Relaxed structures from a DFT study of the reaction Al (adatom) + Ga (top layer) → Al (top layer) + Ga (adatom) (incorporation of an adatom) on clean GaN(11-20)

They can include metastable forms and reference structures, such as a clean host or a free molecule. Learned potentials proposed many of the starting structures, and made any amorphous part.

A slab (AlGa40H16N40, net moment 1 μB), relaxed in r2SCAN+rVV10 with the first 32 atoms held:
97
Lattice="11.0051 0 0 0 10.3482 0 0 0 22.5" pbc="T T F"
H 3.844 2.071 6
H 9.347 2.071 6
H 1.658 4.658 6
H 7.161 4.658 6
H 3.844 7.245 6
H 9.347 7.245 6
H 1.658 9.832 6
H 7.161 9.832 6
H 1.394 2.281 6.458
H 6.897 2.281 6.458
H 4.109 4.868 6.458
H 9.611 4.868 6.458
H 1.394 7.455 6.458
H 6.897 7.455 6.458
H 4.109 10.042 6.458
H 9.611 10.042 6.458
Ga 0.917 0 7.284
Ga 6.42 0 7.284
N 0.917 1.949 7.284
N 6.42 1.949 7.284
Ga 4.585 2.587 7.284
Ga 10.088 2.587 7.284
N 4.585 4.536 7.284
N 10.088 4.536 7.284
Ga 0.917 5.174 7.284
Ga 6.42 5.174 7.284
N 0.917 7.123 7.284
N 6.42 7.123 7.284
Ga 4.585 7.761 7.284
Ga 10.088 7.761 7.284
N 4.585 9.71 7.284
N 10.088 9.71 7.284
Ga 3.649 0.029 8.871
Ga 9.15 0.024 8.87
N 3.688 1.974 8.891
N 9.191 1.971 8.889
Ga 1.856 2.613 8.872
Ga 7.362 2.608 8.871
N 1.815 4.56 8.892
N 7.321 4.557 8.888
Ga 3.642 5.2 8.869
Ga 9.154 5.205 8.871
N 3.682 7.145 8.888
N 9.192 7.15 8.898
Ga 1.852 7.791 8.872
Ga 7.363 7.795 8.857
N 1.821 9.735 8.888
N 7.313 9.737 8.899
Ga 6.398 5.18 10.447
N 6.407 7.136 10.439
N 10.087 9.74 10.442
Ga 0.918 0.029 10.463
Ga 6.403 0.038 10.487
N 0.942 1.983 10.461
N 6.436 1.986 10.46
Ga 4.597 2.613 10.461
Ga 10.106 2.614 10.457
N 4.56 4.566 10.46
N 10.077 4.565 10.451
Ga 0.91 5.205 10.466
N 0.948 7.154 10.466
Ga 4.573 7.8 10.454
Ga 10.121 7.793 10.477
N 4.569 9.743 10.459
Ga 7.384 7.798 11.958
Ga 3.683 0.036 12.115
Ga 9.168 0.015 12.08
N 3.676 1.98 12.076
N 9.175 1.966 12.057
Ga 1.854 2.614 12.11
Ga 7.353 2.577 12.115
N 1.83 4.563 12.085
N 7.341 4.551 12.061
Ga 3.648 5.186 12.107
Ga 9.165 5.194 12.089
N 3.669 7.133 12.083
N 9.172 7.136 12.053
Ga 1.815 7.791 12.135
N 1.859 9.733 12.067
N 7.341 9.724 12.062
Ga 0.75 0.146 13.43
Ga 4.796 2.708 13.447
Ga 10.269 2.718 13.442
Ga 6.267 5.281 13.434
Ga 4.728 7.941 13.424
Ga 0.717 5.334 13.458
N 4.599 4.542 13.65
N 10.061 4.53 13.644
Ga 10.134 7.872 13.643
N 4.605 9.734 13.646
N 10.092 9.739 13.613
Ga 6.389 0.062 13.709
N 6.45 1.931 13.664
N 0.94 1.959 13.655
N 0.87 7.143 13.658
N 6.469 7.148 13.683
Al 7.601 8.222 14.789

A slab (AlGa40H16N40, net moment 1 μB), relaxed in r2SCAN+rVV10 with the first 32 atoms held:
97
Lattice="11.0051 0 0 0 10.3482 0 0 0 22.5" pbc="T T F"
H 3.844 2.071 6
H 9.347 2.071 6
H 1.658 4.658 6
H 7.161 4.658 6
H 3.844 7.245 6
H 9.347 7.245 6
H 1.658 9.832 6
H 7.161 9.832 6
H 1.394 2.281 6.458
H 6.897 2.281 6.458
H 4.109 4.868 6.458
H 9.611 4.868 6.458
H 1.394 7.455 6.458
H 6.897 7.455 6.458
H 4.109 10.042 6.458
H 9.611 10.042 6.458
Ga 0.917 0 7.284
Ga 6.42 0 7.284
N 0.917 1.949 7.284
N 6.42 1.949 7.284
Ga 4.585 2.587 7.284
Ga 10.088 2.587 7.284
N 4.585 4.536 7.284
N 10.088 4.536 7.284
Ga 0.917 5.174 7.284
Ga 6.42 5.174 7.284
N 0.917 7.123 7.284
N 6.42 7.123 7.284
Ga 4.585 7.761 7.284
Ga 10.088 7.761 7.284
N 4.585 9.71 7.284
N 10.088 9.71 7.284
Ga 3.643 0.032 8.86
Ga 9.153 0.029 8.872
N 3.692 1.975 8.899
N 9.186 1.974 8.888
Ga 1.856 2.612 8.87
Ga 7.356 2.615 8.872
N 1.813 4.558 8.89
N 7.317 4.56 8.893
Ga 3.644 5.196 8.87
Ga 9.149 5.201 8.871
N 3.683 7.144 8.887
N 9.19 7.147 8.891
Ga 1.852 7.791 8.871
Ga 7.362 7.787 8.868
N 1.814 9.737 8.897
N 7.323 9.733 8.888
N 0.922 1.979 10.445
Ga 4.605 7.77 10.447
N 4.593 9.726 10.44
Ga 0.89 0.031 10.475
Ga 6.428 0.036 10.456
N 6.438 1.983 10.462
Ga 4.602 2.623 10.484
Ga 10.09 2.616 10.461
N 4.567 4.57 10.456
N 10.063 4.569 10.462
Ga 0.901 5.201 10.458
Ga 6.407 5.2 10.463
N 0.928 7.152 10.453
N 6.443 7.152 10.454
Ga 10.096 7.792 10.463
N 10.061 9.741 10.464
Ga 3.636 0.025 11.99
Ga 9.181 0.028 12.127
N 3.668 1.961 12.069
N 9.15 1.972 12.067
Ga 1.844 2.603 12.079
Ga 7.326 2.626 12.115
N 1.833 4.553 12.061
N 7.315 4.577 12.101
Ga 3.658 5.17 12.115
Ga 9.146 5.199 12.106
N 3.663 7.139 12.059
N 9.175 7.147 12.079
Ga 1.843 7.781 12.091
Ga 7.353 7.768 12.105
N 1.835 9.725 12.059
N 7.337 9.717 12.079
Ga 6.271 0.173 13.426
Ga 10.258 2.732 13.43
Ga 0.733 5.308 13.439
Al 6.223 5.289 13.418
Ga 4.753 7.867 13.431
Ga 10.283 7.917 13.452
Ga 0.843 0.112 13.602
N 0.918 1.972 13.614
N 4.618 4.528 13.624
N 0.94 7.119 13.644
N 6.397 7.069 13.611
N 6.413 1.968 13.653
Ga 4.647 2.67 13.66
N 10.064 4.544 13.653
N 4.553 9.726 13.66
N 10.119 9.726 13.656
Ga 3.336 0.568 14.87

A slab (AlGa40H16N40, net moment 1 μB), relaxed in r2SCAN+rVV10 with the first 32 atoms held:
97
Lattice="11.0051 0 0 0 10.3482 0 0 0 22.5" pbc="T T F"
H 3.844 2.071 6
H 9.347 2.071 6
H 1.658 4.658 6
H 7.161 4.658 6
H 3.844 7.245 6
H 9.347 7.245 6
H 1.658 9.832 6
H 7.161 9.832 6
H 1.394 2.281 6.458
H 6.897 2.281 6.458
H 4.109 4.868 6.458
H 9.611 4.868 6.458
H 1.394 7.455 6.458
H 6.897 7.455 6.458
H 4.109 10.042 6.458
H 9.611 10.042 6.458
Ga 0.917 0 7.284
Ga 6.42 0 7.284
N 0.917 1.949 7.284
N 6.42 1.949 7.284
Ga 4.585 2.587 7.284
Ga 10.088 2.587 7.284
N 4.585 4.536 7.284
N 10.088 4.536 7.284
Ga 0.917 5.174 7.284
Ga 6.42 5.174 7.284
N 0.917 7.123 7.284
N 6.42 7.123 7.284
Ga 4.585 7.761 7.284
Ga 10.088 7.761 7.284
N 4.585 9.71 7.284
N 10.088 9.71 7.284
Ga 3.647 0.024 8.87
Ga 9.152 0.028 8.871
N 3.688 1.971 8.89
N 9.19 1.974 8.891
Ga 1.858 2.609 8.872
Ga 7.358 2.613 8.872
N 1.817 4.556 8.889
N 7.318 4.559 8.894
Ga 3.649 5.204 8.87
Ga 9.146 5.2 8.869
N 3.688 7.149 8.895
N 9.185 7.145 8.887
Ga 1.859 7.794 8.859
Ga 7.356 7.791 8.87
N 1.811 9.737 8.899
N 7.322 9.736 8.889
N 4.573 4.564 10.449
N 0.911 7.139 10.439
N 4.581 9.74 10.444
Ga 0.901 0.037 10.485
Ga 6.419 0.028 10.464
N 0.934 1.985 10.461
N 6.444 1.983 10.464
Ga 4.602 2.613 10.457
Ga 10.1 2.614 10.461
N 10.062 4.566 10.46
Ga 0.898 5.184 10.451
Ga 6.411 5.204 10.465
N 6.448 7.153 10.459
Ga 4.614 7.791 10.471
Ga 10.082 7.798 10.453
N 10.071 9.744 10.46
Ga 1.869 7.792 11.988
Ga 3.662 0.011 12.082
Ga 9.179 0.033 12.115
N 3.672 1.963 12.062
N 9.176 1.979 12.076
Ga 1.85 2.583 12.114
Ga 7.356 2.616 12.109
N 1.839 4.551 12.065
N 7.321 4.571 12.106
Ga 3.663 5.193 12.092
Ga 9.148 5.189 12.104
N 3.666 7.137 12.053
N 9.174 7.136 12.075
Ga 7.326 7.781 12.127
N 1.836 9.725 12.067
N 7.355 9.727 12.071
Ga 6.249 0.143 13.434
Ga 4.767 2.726 13.437
Ga 10.295 2.715 13.445
Ga 0.758 5.296 13.435
Al 6.234 5.309 13.422
Ga 10.242 7.937 13.422
N 4.619 4.541 13.61
N 10.095 4.544 13.648
N 6.383 7.072 13.618
Ga 4.686 7.856 13.582
N 4.59 9.715 13.613
N 10.098 9.731 13.648
Ga 0.861 0.076 13.671
N 0.945 1.939 13.663
N 6.44 1.955 13.657
N 0.959 7.151 13.659
Ga 2.181 8.338 14.877

A slab (AlGa40H16N40, net moment 1 μB), relaxed in r2SCAN+rVV10 with the first 32 atoms held:
97
Lattice="11.0051 0 0 0 10.3482 0 0 0 22.5" pbc="T T F"
H 3.844 2.071 6
H 9.347 2.071 6
H 1.658 4.658 6
H 7.161 4.658 6
H 3.844 7.245 6
H 9.347 7.245 6
H 1.658 9.832 6
H 7.161 9.832 6
H 1.394 2.281 6.458
H 6.897 2.281 6.458
H 4.109 4.868 6.458
H 9.611 4.868 6.458
H 1.394 7.455 6.458
H 6.897 7.455 6.458
H 4.109 10.042 6.458
H 9.611 10.042 6.458
Ga 0.917 0 7.284
Ga 6.42 0 7.284
N 0.917 1.949 7.284
N 6.42 1.949 7.284
Ga 4.585 2.587 7.284
Ga 10.088 2.587 7.284
N 4.585 4.536 7.284
N 10.088 4.536 7.284
Ga 0.917 5.174 7.284
Ga 6.42 5.174 7.284
N 0.917 7.123 7.284
N 6.42 7.123 7.284
Ga 4.585 7.761 7.284
Ga 10.088 7.761 7.284
N 4.585 9.71 7.284
N 10.088 9.71 7.284
Ga 3.649 0.028 8.872
Ga 9.15 0.025 8.87
N 3.688 1.973 8.892
N 9.191 1.971 8.89
Ga 1.856 2.613 8.872
Ga 7.361 2.609 8.872
N 1.814 4.559 8.892
N 7.321 4.556 8.89
Ga 3.643 5.2 8.868
Ga 9.152 5.204 8.87
N 3.682 7.145 8.886
N 9.192 7.15 8.896
Ga 1.853 7.79 8.871
Ga 7.362 7.794 8.858
N 1.82 9.735 8.889
N 7.313 9.738 8.899
N 6.413 7.138 10.436
N 10.084 9.741 10.444
Ga 0.916 0.029 10.463
Ga 6.404 0.037 10.487
N 0.941 1.982 10.462
N 6.438 1.987 10.463
Ga 4.597 2.613 10.462
Ga 10.105 2.614 10.457
N 4.561 4.564 10.454
N 10.074 4.565 10.454
Ga 0.909 5.204 10.466
Ga 6.4 5.181 10.451
N 0.945 7.154 10.464
Ga 4.577 7.798 10.451
Ga 10.118 7.793 10.472
N 4.569 9.744 10.46
Ga 7.373 7.785 11.983
Ga 3.681 0.03 12.119
Ga 9.161 0.017 12.079
N 3.678 1.976 12.081
N 9.171 1.968 12.059
Ga 1.856 2.611 12.11
Ga 7.351 2.592 12.116
N 1.833 4.559 12.083
N 7.324 4.568 12.088
Ga 3.653 5.186 12.105
Ga 9.157 5.193 12.089
N 3.667 7.134 12.072
N 9.174 7.137 12.054
Ga 1.825 7.789 12.126
N 1.855 9.732 12.07
N 7.339 9.719 12.068
Ga 0.746 0.145 13.432
Ga 4.798 2.727 13.443
Ga 10.267 2.721 13.441
Al 6.27 5.296 13.406
Ga 4.75 7.918 13.417
Ga 0.72 5.329 13.452
N 10.06 4.533 13.644
N 4.655 4.558 13.611
N 6.462 7.1 13.642
Ga 10.167 7.874 13.595
N 4.603 9.713 13.646
N 10.086 9.732 13.613
Ga 6.363 0.073 13.669
N 6.45 1.936 13.666
N 0.936 1.958 13.654
N 0.887 7.138 13.655
Ga 7.664 8.307 14.858

A slab (AlGa40H16N40, net moment 1 μB), relaxed in r2SCAN+rVV10 with the first 32 atoms held:
97
Lattice="11.0051 0 0 0 10.3482 0 0 0 22.5" pbc="T T F"
H 3.844 2.071 6
H 9.347 2.071 6
H 1.658 4.658 6
H 7.161 4.658 6
H 3.844 7.245 6
H 9.347 7.245 6
H 1.658 9.832 6
H 7.161 9.832 6
H 1.394 2.281 6.458
H 6.897 2.281 6.458
H 4.109 4.868 6.458
H 9.611 4.868 6.458
H 1.394 7.455 6.458
H 6.897 7.455 6.458
H 4.109 10.042 6.458
H 9.611 10.042 6.458
Ga 0.917 0 7.284
Ga 6.42 0 7.284
N 0.917 1.949 7.284
N 6.42 1.949 7.284
Ga 4.585 2.587 7.284
Ga 10.088 2.587 7.284
N 4.585 4.536 7.284
N 10.088 4.536 7.284
Ga 0.917 5.174 7.284
Ga 6.42 5.174 7.284
N 0.917 7.123 7.284
N 6.42 7.123 7.284
Ga 4.585 7.761 7.284
Ga 10.088 7.761 7.284
N 4.585 9.71 7.284
N 10.088 9.71 7.284
Ga 3.643 0.025 8.87
Ga 9.154 0.031 8.871
N 3.683 1.971 8.889
N 9.193 1.976 8.897
Ga 1.852 2.615 8.873
Ga 7.363 2.618 8.86
N 1.818 4.56 8.89
N 7.315 4.561 8.9
Ga 3.647 5.202 8.87
Ga 9.15 5.199 8.87
N 3.687 7.147 8.89
N 9.191 7.146 8.888
Ga 1.855 7.787 8.872
Ga 7.361 7.784 8.869
N 1.815 9.734 8.892
N 7.321 9.733 8.888
Ga 6.4 0.012 10.449
N 6.414 1.968 10.444
N 10.079 4.566 10.446
Ga 0.909 0.03 10.466
N 0.946 1.98 10.466
Ga 4.577 2.622 10.455
Ga 10.116 2.617 10.478
N 4.567 4.567 10.455
Ga 0.913 5.202 10.464
Ga 6.403 5.209 10.48
N 0.94 7.155 10.46
N 6.436 7.157 10.453
Ga 4.596 7.787 10.459
Ga 10.105 7.789 10.456
N 4.562 9.74 10.46
N 10.077 9.74 10.452
Ga 7.373 2.618 11.993
Ga 3.65 0.012 12.11
Ga 9.162 0.023 12.09
N 3.669 1.96 12.084
N 9.17 1.967 12.057
Ga 1.819 2.613 12.133
N 1.854 4.556 12.07
N 7.324 4.56 12.095
Ga 3.675 5.205 12.111
Ga 9.163 5.189 12.083
N 3.671 7.15 12.071
N 9.175 7.139 12.056
Ga 1.853 7.787 12.108
Ga 7.354 7.756 12.106
N 1.831 9.735 12.083
N 7.341 9.721 12.06
Ga 6.264 0.111 13.432
Ga 4.747 2.76 13.423
Ga 0.742 5.318 13.431
Ga 4.8 7.878 13.438
Ga 10.269 7.895 13.439
Ga 0.721 0.156 13.458
Ga 10.149 2.69 13.632
N 4.652 4.56 13.613
N 10.085 4.557 13.615
Al 6.338 5.255 13.568
N 6.435 7.056 13.618
N 4.599 9.705 13.649
N 10.063 9.706 13.643
N 0.883 1.965 13.66
N 6.465 1.963 13.664
N 0.937 7.13 13.653
Ga 7.717 3.092 14.892

A slab (AlGa40H16N40, net moment 1 μB), relaxed in r2SCAN+rVV10 with the first 32 atoms held:
97
Lattice="11.0051 0 0 0 10.3482 0 0 0 22.5" pbc="T T F"
H 3.844 2.071 6
H 9.347 2.071 6
H 1.658 4.658 6
H 7.161 4.658 6
H 3.844 7.245 6
H 9.347 7.245 6
H 1.658 9.832 6
H 7.161 9.832 6
H 1.394 2.281 6.458
H 6.897 2.281 6.458
H 4.109 4.868 6.458
H 9.611 4.868 6.458
H 1.394 7.455 6.458
H 6.897 7.455 6.458
H 4.109 10.042 6.458
H 9.611 10.042 6.458
Ga 0.917 0 7.284
Ga 6.42 0 7.284
N 0.917 1.949 7.284
N 6.42 1.949 7.284
Ga 4.585 2.587 7.284
Ga 10.088 2.587 7.284
N 4.585 4.536 7.284
N 10.088 4.536 7.284
Ga 0.917 5.174 7.284
Ga 6.42 5.174 7.284
N 0.917 7.123 7.284
N 6.42 7.123 7.284
Ga 4.585 7.761 7.284
Ga 10.088 7.761 7.284
N 4.585 9.71 7.284
N 10.088 9.71 7.284
Ga 3.647 0.026 8.872
Ga 9.148 0.022 8.872
N 3.687 1.972 8.892
N 9.187 1.97 8.889
Ga 1.858 2.613 8.869
Ga 7.356 2.616 8.871
N 1.817 4.558 8.889
N 7.317 4.561 8.898
Ga 3.648 5.203 8.87
Ga 9.146 5.208 8.86
N 3.682 7.147 8.887
N 9.195 7.15 8.898
Ga 1.853 7.789 8.871
Ga 7.36 7.787 8.867
N 1.815 9.735 8.892
N 7.317 9.734 8.89
N 10.087 4.553 10.445
N 6.426 7.153 10.439
Ga 0.906 0.027 10.462
Ga 6.405 0.026 10.459
N 0.939 1.979 10.459
N 6.433 1.98 10.457
Ga 4.593 2.615 10.463
Ga 10.106 2.598 10.451
N 4.557 4.565 10.459
Ga 0.92 5.211 10.454
Ga 6.391 5.205 10.471
N 0.935 7.156 10.459
Ga 4.588 7.789 10.459
Ga 10.105 7.798 10.485
N 4.564 9.742 10.461
N 10.072 9.747 10.461
Ga 9.132 5.208 11.995
Ga 3.652 0.018 12.111
N 3.67 1.967 12.081
N 9.166 1.968 12.066
Ga 1.852 2.6 12.104
Ga 7.345 2.61 12.094
N 1.832 4.547 12.075
N 7.321 4.562 12.087
Ga 3.673 5.201 12.12
N 3.649 7.145 12.064
N 9.173 7.14 12.065
Ga 1.826 7.796 12.113
Ga 7.349 7.772 12.077
N 1.829 9.74 12.077
N 7.335 9.723 12.063
Ga 9.157 10.345 12.115
Ga 0.711 0.13 13.446
Ga 6.243 0.136 13.443
Ga 4.775 2.741 13.448
Ga 10.245 2.712 13.439
Ga 0.766 5.352 13.422
Ga 4.772 7.89 13.426
Al 6.314 5.275 13.52
N 6.441 1.948 13.65
N 0.908 1.959 13.649
N 4.653 4.554 13.621
N 0.911 7.146 13.647
N 6.413 7.07 13.573
N 10.049 4.569 13.662
Ga 10.145 7.837 13.679
N 4.578 9.702 13.652
N 10.061 9.702 13.664
Ga 8.844 5.772 14.886
